Relaxed crystal structures

BaSnO (P4/nmm), relaxed in r2SCAN+rVV10:
{"group": "P4/nmm", "origin": 2, "cell": {"a": 3.879, "c": 9.517}, "sites": [["Ba", "2c", 0.25, 0.25, 0.6467], ["Sn", "2c", 0.25, 0.25, 0.0708], ["O", "2c", 0.25, 0.25, 0.3749]]}

Ca2SnO2 (P4/nmm), relaxed in r2SCAN+rVV10:
{"group": "P4/nmm", "origin": 2, "cell": {"a": 3.32, "c": 15.332}, "sites": [["Ca", "2c", 0.25, 0.25, 0.7368], ["Ca", "2c", 0.25, 0.25, 0.4217], ["Sn", "2c", 0.25, 0.25, 0.0846], ["O", "2c", 0.25, 0.25, 0.2683], ["O", "2c", 0.25, 0.25, 0.5798]]}

Zn2SnO2 (P2/m), relaxed in r2SCAN+rVV10:
{"group": "P2/m", "cell": {"a": 5.468, "b": 3.257, "c": 17.059, "beta": 82.2}, "sites": [["Zn", "2n", 0.1451, 0.5, 0.0628], ["Zn", "2m", 0.6301, 0, 0.0998], ["Zn", "2m", 0.2333, 0, 0.2258], ["Zn", "2n", 0.7141, 0.5, 0.2663], ["Sn", "2n", 0.0653, 0.5, 0.4048], ["Sn", "2m", 0.5561, 0, 0.4137], ["O", "2n", 0.7817, 0.5, 0.0554], ["O", "2m", 0.2586, 0, 0.1083], ["O", "2m", 0.6041, 0, 0.218], ["O", "2n", 0.0754, 0.5, 0.2735]]}

PbZn4SnO4 (P1), relaxed in r2SCAN+rVV10:
{"group": "P1", "cell": {"a": 5.632, "b": 3.253, "c": 17.121, "alpha": 85.57, "beta": 83.26, "gamma": 89.97}, "sites": [["Zn", "1a", 0.146, 0.489, 0.0615], ["Zn", "1a", 0.6351, 0.965, 0.0994], ["Zn", "1a", 0.2413, 0.9309, 0.2199], ["Zn", "1a", 0.7189, 0.3906, 0.2629], ["Zn", "1a", 0.8435, 0.5326, 0.9397], ["Zn", "1a", 0.3606, 0.0515, 0.9047], ["Zn", "1a", 0.744, 0.0975, 0.7789], ["Zn", "1a", 0.2408, 0.6161, 0.7507], ["Sn", "1a", 0.0872, 0.3906, 0.3934], ["Sn", "1a", 0.5769, 1.157, 0.4201], ["Pb", "1a", 0.9081, 0.6666, 0.5897], ["Pb", "1a", 0.4084, 0.1599, 0.5932], ["O", "1a", 0.7918, 0.4818, 0.0583], ["O", "1a", 0.2762, 0.9726, 0.1019], ["O", "1a", 0.5991, 0.9076, 0.2177], ["O", "1a", 0.0771, 0.414, 0.263], ["O", "1a", 0.1988, 0.5362, 0.9425], ["O", "1a", 0.7162, 0.0497, 0.8982], ["O", "1a", 0.3842, 0.102, 0.7851], ["O", "1a", 0.9049, 0.614, 0.7377]]}

PbZn4SnO4 (P1), relaxed in r2SCAN+rVV10:
{"group": "P1", "cell": {"a": 5.233, "b": 3.234, "c": 18.14, "alpha": 85.29, "beta": 89.01, "gamma": 90.03}, "sites": [["Zn", "1a", 0.8845, 0.435, 0.2667], ["Zn", "1a", 0.38, 0.9839, 0.2029], ["Zn", "1a", 0.8873, 1.0164, 0.1072], ["Zn", "1a", 0.3892, 0.547, 0.0515], ["Zn", "1a", -0.1034, 0.5897, 0.9524], ["Zn", "1a", 0.3989, 0.1159, 0.899], ["Zn", "1a", -0.0925, 0.1611, 0.7981], ["Zn", "1a", 0.4007, 0.6864, 0.7458], ["Sn", "1a", 0.3334, 0.476, 0.363], ["Sn", "1a", 0.8238, 0.2142, 0.431], ["Pb", "1a", 0.2562, 0.2715, 0.5484], ["Pb", "1a", 0.8032, -0.2648, 0.6319], ["O", "1a", 0.5084, 0.46, 0.2526], ["O", "1a", 1.0024, 0.9621, 0.211], ["O", "1a", 0.5108, 1.0241, 0.1015], ["O", "1a", 1.012, 0.5405, 0.0556], ["O", "1a", 0.5196, 0.5929, 0.949], ["O", "1a", 1.0218, 0.1134, 0.9012], ["O", "1a", 0.5279, 0.1636, 0.7951], ["O", "1a", 1.0327, 0.6847, 0.7471]]}

Pb2MgZn7Sn2O8 (P1), no spin, relaxed in r2SCAN+rVV10:
{"group": "P1", "cell": {"a": 5.202, "b": 3.243, "c": 18.317, "alpha": 87.37, "beta": 90.34, "gamma": 89.88}, "sites": [["Zn", "1a", 0.8845, 0.435, 0.2667], ["Zn", "1a", 0.3795, 0.9469, 0.2081], ["Zn", "1a", 0.8748, 0.9735, 0.1105], ["Zn", "1a", 0.3719, 0.4866, 0.0571], ["Zn", "1a", -0.13, 0.5133, 0.9578], ["Zn", "1a", 0.3672, 0.0257, 0.9057], ["Zn", "1a", -0.1363, 0.0538, 0.8053], ["Mg", "1a", 0.3559, 0.5629, 0.7565], ["Sn", "1a", 0.2999, 0.3827, 0.3645], ["Sn", "1a", 0.7796, 0.5379, 0.448], ["Pb", "1a", 0.2653, 0.1897, 0.549], ["Pb", "1a", 0.796, -0.3754, 0.6325], ["O", "1a", 0.5092, 0.434, 0.2577], ["O", "1a", 0.9984, 0.9481, 0.2125], ["O", "1a", 0.4953, 0.9734, 0.1066], ["O", "1a", 0.9929, 0.4864, 0.0595], ["O", "1a", 0.49, 0.5126, 0.955], ["O", "1a", 0.9879, 0.026, 0.9074], ["O", "1a", 0.4823, 0.0511, 0.802], ["O", "1a", 0.9861, 0.5659, 0.757]]}

Pb2MgZn7Sn2O8 (P1), relaxed in r2SCAN+rVV10:
{"group": "P1", "cell": {"a": 5.198, "b": 3.245, "c": 18.301, "alpha": 87.55, "beta": 90.44, "gamma": 89.85}, "sites": [["Zn", "1a", 0.8845, 0.435, 0.2667], ["Zn", "1a", 0.3799, 0.9459, 0.2087], ["Zn", "1a", 0.8745, 0.9707, 0.1105], ["Zn", "1a", 0.3715, 0.4827, 0.0575], ["Zn", "1a", 0.8693, 0.5076, 0.9578], ["Zn", "1a", 0.3664, 0.0191, 0.9059], ["Zn", "1a", 0.8625, 0.0453, 0.8052], ["Mg", "1a", 0.3544, 0.5536, 0.7566], ["Sn", "1a", 0.2965, 0.3899, 0.3651], ["Sn", "1a", 0.7745, 0.5532, 0.4489], ["Pb", "1a", 0.2632, 0.1911, 0.5485], ["Pb", "1a", 0.7896, 0.6114, 0.6324], ["O", "1a", 0.5092, 0.4336, 0.2583], ["O", "1a", 0.9984, 0.9471, 0.2126], ["O", "1a", 0.4946, 0.9702, 0.107], ["O", "1a", 0.9922, 0.4824, 0.0598], ["O", "1a", 0.4889, 0.5067, 0.9553], ["O", "1a", 0.9867, 0.0192, 0.9075], ["O", "1a", 0.4808, 0.0424, 0.8022], ["O", "1a", 0.9844, 0.5564, 0.7569]]}

Pb2MgZn7Sn2O8 (P1), relaxed in r2SCAN+rVV10:
{"group": "P1", "cell": {"a": 5.62, "b": 3.27, "c": 17.142, "alpha": 86.34, "beta": 82.98, "gamma": 89.95}, "sites": [["Zn", "1a", 0.146, 0.489, 0.0615], ["Zn", "1a", 0.6335, 0.9677, 0.0983], ["Zn", "1a", 0.2401, 0.9431, 0.2202], ["Zn", "1a", 0.7217, 0.4059, 0.2595], ["Zn", "1a", 0.8434, 0.5236, 0.9405], ["Zn", "1a", 0.3626, 0.0389, 0.9052], ["Zn", "1a", 0.7461, 0.0781, 0.7802], ["Mg", "1a", 0.2488, 0.5903, 0.7524], ["Sn", "1a", 0.0806, 0.4095, 0.3946], ["Sn", "1a", 0.571, 0.1224, 0.4139], ["Pb", "1a", 0.901, 0.6451, 0.5935], ["Pb", "1a", 0.4038, 0.1453, 0.5848], ["O", "1a", 0.7909, 0.4811, 0.0587], ["O", "1a", 0.2737, 0.9754, 0.1019], ["O", "1a", 0.5993, 0.9185, 0.2164], ["O", "1a", 0.0768, 0.4298, 0.2631], ["O", "1a", 0.2002, 0.5268, 0.9423], ["O", "1a", 0.7184, 0.0375, 0.8998], ["O", "1a", 0.388, 0.0789, 0.7859], ["O", "1a", 0.9092, 0.5909, 0.7405]]}

Pb2MgZn7Sn2O8 (Cm), relaxed in r2SCAN:
{"group": "Cm", "cell": {"a": 34.979, "b": 3.241, "c": 5.667, "beta": 94.39}, "sites": [["Pb", "2a", 0, 0, 0], ["Pb", "2a", 0.4852, 0, 0.4914], ["Mg", "2a", 0.0736, 0, 0.6103], ["Zn", "2a", 0.1693, 0, 0.0045], ["Zn", "2a", 0.2257, 0, 0.6705], ["Zn", "2a", 0.3282, 0, 0.093], ["Zn", "2a", 0.5908, 0, 0.1117], ["Zn", "2a", 0.649, 0, 0.4895], ["Zn", "2a", 0.7476, 0, 0.177], ["Zn", "2a", 0.8026, 0, 0.5721], ["Sn", "2a", 0.3858, 0, 0.6755], ["Sn", "2a", 0.409, 0, 0.1844], ["O", "2a", 0.071, 0, 0.9523], ["O", "2a", 0.1677, 0, 0.6485], ["O", "2a", 0.2269, 0, 0.0251], ["O", "2a", 0.3233, 0, 0.7319], ["O", "2a", 0.5906, 0, 0.4664], ["O", "2a", 0.6489, 0, 0.1377], ["O", "2a", 0.7454, 0, 0.5331], ["O", "2a", 0.8052, 0, 0.2167]]}

BiZn8InSn2O8 (Cm), no spin, relaxed in r2SCAN+rVV10:
{"group": "Cm", "cell": {"a": 35.53, "b": 3.257, "c": 5.188, "beta": 90.62}, "sites": [["Bi", "2a", 0, 0, 0], ["Zn", "2a", 0.0637, 0, 0.6632], ["Zn", "2a", 0.1659, 0, 0.179], ["Zn", "2a", 0.2185, 0, 0.6803], ["Zn", "2a", 0.3241, 0, 0.1892], ["Zn", "2a", 0.5873, 0, 0.1791], ["Zn", "2a", 0.6406, 0, 0.6763], ["Zn", "2a", 0.7443, 0, 0.1825], ["Zn", "2a", 0.7967, 0, 0.6875], ["In", "2a", 0.4646, 0, 0.5099], ["Sn", "2a", 0.3772, 0, 0.5803], ["Sn", "2a", 0.9127, 0, 0.0443], ["O", "2a", 0.0632, 0, 0.2967], ["O", "2a", 0.1662, 0, 0.798], ["O", "2a", 0.2189, 0, 0.3001], ["O", "2a", 0.3234, 0, 0.8124], ["O", "2a", 0.588, 0, 0.7958], ["O", "2a", 0.6409, 0, 0.2968], ["O", "2a", 0.7445, 0, 0.8014], ["O", "2a", 0.7971, 0, 0.3044]]}

BiZn6InSn4O6 (Pm), relaxed in r2SCAN+rVV10:
{"group": "Pm", "cell": {"a": 17.993, "b": 3.262, "c": 5.225, "beta": 90.24}, "sites": [["Bi", "1a", 0.0039, 0, 0.0371], ["Zn", "1a", 0.1236, 0, 0.6723], ["Zn", "1b", 0.173, 0.5, 0.1824], ["Zn", "1b", 0.2764, 0.5, 0.6777], ["Zn", "1a", 0.3273, 0, 0.1788], ["Zn", "1a", 0.4296, 0, 0.6812], ["Zn", "1b", 0.4844, 0.5, 0.1819], ["In", "1b", 0.937, 0.5, 0.5342], ["Sn", "1b", 0.5882, 0.5, 0.5773], ["Sn", "1a", 0.6552, 0, 0.0275], ["Sn", "1b", 0.7669, 0.5, 0.4627], ["Sn", "1a", 0.8243, 0, -0.0353], ["O", "1a", 0.1244, 0, 0.3047], ["O", "1b", 0.173, 0.5, 0.8013], ["O", "1b", 0.2781, 0.5, 0.2999], ["O", "1a", 0.3268, 0, 0.8001], ["O", "1a", 0.4319, 0, 0.3004], ["O", "1b", 0.481, 0.5, 0.8075]]}

BiZn6InSn4O6 (Cm), relaxed in r2SCAN+rVV10:
{"group": "Cm", "cell": {"a": 38.012, "b": 3.127, "c": 5.246, "beta": 90.12}, "sites": [["Bi", "2a", -0.0002, 0, 0.0011], ["Zn", "2a", 0.0529, 0, 0.3817], ["Zn", "2a", 0.1548, 0, 0.8845], ["Zn", "2a", 0.2019, 0, 0.3853], ["Zn", "2a", 0.58, 0, 0.878], ["Zn", "2a", 0.6278, 0, 0.3842], ["Zn", "2a", 0.7313, 0, 0.8825], ["In", "2a", 0.9539, 0, 0.5039], ["Sn", "2a", 0.7782, 0, 0.4723], ["Sn", "2a", 0.8215, 0, 0.9971], ["Sn", "2a", 0.8669, 0, 0.5008], ["Sn", "2a", 0.9093, 0, 0.0026], ["O", "2a", 0.0544, 0, 0.7492], ["O", "2a", 0.1539, 0, 0.2596], ["O", "2a", 0.2038, 0, 0.7623], ["O", "2a", 0.5795, 0, 0.2554], ["O", "2a", 0.629, 0, 0.7589], ["O", "2a", 0.7281, 0, 0.2547]]}
